Relaxed structures: P-3m1 MgBe2N2(10-11) on Fm-3m MgO(100)

2 cells of MgBe2N2(10-11) on 4 of MgO(100), with [1-210] along [011]; the film is strained by +4.6% and +0.7% in the plane and −1.1% along its normal. The learned potential PET-MAD placed the film on the substrate, for up to three pairs of terminations. DFT then relaxed up to 6 Å on each side of the interface, with the rest of the substrate held and the rest of the film rigid, and the same atoms of each slab alone.

The interface (28 Be, 50 Mg, 28 N and 36 O atoms), relaxed in r2SCAN+rVV10:
142
Lattice="2.9591 0 0 0 11.8363 0 0 0 46.08" pbc="T T F"
Mg 2.956 0 6.631
O 1.477 1.479 6.615
Mg 2.956 2.959 6.631
O 1.477 4.438 6.615
Mg 2.956 5.918 6.631
O 1.477 7.397 6.615
Mg 2.956 8.877 6.631
O 1.477 10.357 6.615
O 2.956 0 8.738
Mg 1.477 1.479 8.719
O 2.956 2.959 8.738
Mg 1.477 4.439 8.719
O 2.956 5.918 8.738
Mg 1.477 7.397 8.719
O 2.956 8.877 8.738
Mg 1.477 10.357 8.719
Mg 2.957 0 10.814
O 1.478 1.479 10.831
Mg 2.957 2.959 10.814
O 1.478 4.438 10.831
Mg 2.957 5.918 10.814
O 1.478 7.397 10.831
Mg 2.957 8.877 10.814
O 1.478 10.356 10.831
O 0 0 12.914
Mg 1.48 1.48 12.914
O 0 2.959 12.914
Mg 1.48 4.439 12.914
O 0 5.918 12.914
Mg 1.48 7.398 12.914
O 0 8.877 12.914
Mg 1.48 10.357 12.914
Mg 0 0 15.006
O 1.48 1.48 15.006
Mg 0 2.959 15.006
O 1.48 4.439 15.006
Mg 0 5.918 15.006
O 1.48 7.398 15.006
Mg 0 8.877 15.006
O 1.48 10.357 15.006
O 0 0 17.099
Mg 1.48 1.48 17.099
O 0 2.959 17.099
Mg 1.48 4.439 17.099
O 0 5.918 17.099
Mg 1.48 7.398 17.099
O 0 8.877 17.099
Mg 1.48 10.357 17.099
Mg 0.039 0 19.192
O 1.514 1.481 19.193
Mg 0.01 2.958 19.192
O 1.46 4.436 19.198
Mg 2.922 5.918 19.192
O 1.447 7.399 19.193
Mg 2.951 8.876 19.192
O 1.5 10.354 19.199
O 0.12 0.008 21.281
Mg 1.582 1.484 21.281
O 0.03 2.949 21.308
Mg 1.418 4.43 21.291
O 2.843 5.926 21.281
Mg 1.38 7.402 21.281
O 2.933 8.867 21.309
Mg 1.544 10.348 21.292
Mg 0.288 0 23.35
O 1.737 1.465 23.42
O 1.24 4.503 23.358
Mg 2.677 5.918 23.35
O 1.227 7.382 23.421
O 1.726 10.422 23.358
Mg 0.173 2.882 23.48
Mg 2.789 8.799 23.481
Be 1.005 4.689 25.03
Be 1.962 10.608 25.029
N 2.452 5.533 25.501
N 0.515 11.452 25.501
Mg 1.995 1.322 25.587
Mg 0.972 7.24 25.587
N 0.797 3.088 25.747
N 2.17 9.006 25.746
Be 2.369 3.884 26.322
Be 0.598 9.802 26.321
Be 2.35 5.903 27.199
Be 0.618 11.822 27.199
N 2.14 0.808 27.726
N 0.827 6.726 27.726
Mg 0.763 2.534 27.866
Mg 2.204 8.453 27.866
N 2.29 4.267 28.021
N 0.678 10.186 28.021
Be 0.812 5.095 28.549
Be 2.155 11.013 28.549
Be 2.224 1.176 29.433
Be 0.744 7.094 29.433
N 0.743 2.004 29.966
N 2.223 7.922 29.966
Mg 2.223 3.737 30.115
Mg 0.744 9.655 30.115
N 0.744 5.471 30.261
N 2.224 11.389 30.261
Be 0.744 0.38 30.793
Be 2.223 6.298 30.793
Be 0.744 2.372 31.68
Be 2.224 8.29 31.68
N 2.223 3.2 32.213
N 0.743 9.119 32.213
Mg 0.744 4.934 32.362
Mg 2.223 10.852 32.362
N 0.744 0.749 32.508
N 2.224 6.668 32.508
Be 2.223 1.576 33.04
Be 0.744 7.494 33.04
Be 2.224 3.569 33.926
Be 0.744 9.487 33.926
N 0.743 4.397 34.459
N 2.223 10.315 34.459
Mg 0.744 0.212 34.608
Mg 2.223 6.13 34.608
N 2.224 1.946 34.754
N 0.744 7.864 34.754
Be 0.744 2.773 35.286
Be 2.223 8.691 35.286
Be 0.743 4.774 36.163
Be 2.223 10.692 36.163
N 2.222 5.597 36.677
N 0.742 11.515 36.677
Mg 2.223 1.413 36.837
Mg 0.744 7.332 36.837
N 0.743 3.139 36.996
N 2.222 9.057 36.996
Be 2.222 3.956 37.523
Be 0.742 9.874 37.523
Be 0.742 0.105 38.383
Be 2.221 6.023 38.383
N 2.221 0.838 38.923
N 0.741 6.756 38.923
Mg 0.744 2.534 39.149
Mg 2.223 8.452 39.149
N 2.22 4.33 39.245
N 0.74 10.248 39.245
Be 0.74 5.108 39.51
Be 2.219 11.026 39.51

The strained slab of P-3m1 MgBe2N2(10-11) alone (28 Be, 14 Mg and 28 N atoms), relaxed in r2SCAN+rVV10:
70
Lattice="2.9591 0 0 0 11.8363 0 0 0 28" pbc="T T F"
Be 0.746 4.738 6.839
Be 2.226 10.657 6.839
N 2.226 5.516 7.101
N 0.746 11.434 7.101
Mg 2.226 1.403 7.21
Mg 0.746 7.321 7.21
N 0.746 3.096 7.425
N 2.226 9.014 7.426
Be 2.226 3.837 7.968
Be 0.746 9.755 7.968
Be 2.226 5.901 8.834
Be 0.746 11.819 8.834
N 2.226 0.803 9.353
N 0.746 6.722 9.353
Mg 0.746 2.524 9.519
Mg 2.226 8.442 9.519
N 2.226 4.265 9.669
N 0.746 10.183 9.669
Be 0.746 5.086 10.192
Be 2.226 11.004 10.192
Be 2.226 1.168 11.073
Be 0.747 7.086 11.073
N 0.745 1.996 11.606
N 2.225 7.914 11.606
Mg 2.226 3.729 11.755
Mg 0.746 9.647 11.755
N 0.747 5.463 11.901
N 2.226 11.381 11.901
Be 0.746 0.372 12.433
Be 2.225 6.29 12.433
Be 0.747 2.364 13.319
Be 2.226 8.282 13.319
N 2.225 3.192 13.852
N 0.745 9.111 13.852
Mg 0.746 4.926 14.002
Mg 2.226 10.844 14.002
N 0.747 0.741 14.148
N 2.226 6.66 14.148
Be 2.225 1.568 14.68
Be 0.746 7.486 14.68
Be 2.226 3.561 15.566
Be 0.747 9.479 15.566
N 0.745 4.389 16.099
N 2.225 10.307 16.099
Mg 0.746 0.204 16.248
Mg 2.226 6.122 16.248
N 2.226 1.938 16.394
N 0.747 7.856 16.394
Be 0.746 2.765 16.926
Be 2.225 8.683 16.926
Be 0.745 4.766 17.803
Be 2.225 10.684 17.803
N 2.224 5.589 18.317
N 0.745 11.507 18.317
Mg 2.226 1.406 18.477
Mg 0.746 7.324 18.477
N 0.745 3.131 18.636
N 2.224 9.049 18.636
Be 2.224 3.949 19.163
Be 0.744 9.867 19.163
Be 0.744 0.097 20.023
Be 2.224 6.015 20.023
N 2.223 0.83 20.563
N 0.743 6.748 20.563
Mg 0.746 2.526 20.789
Mg 2.226 8.444 20.789
N 2.222 4.322 20.885
N 0.743 10.24 20.885
Be 0.742 5.1 21.15
Be 2.222 11.018 21.15
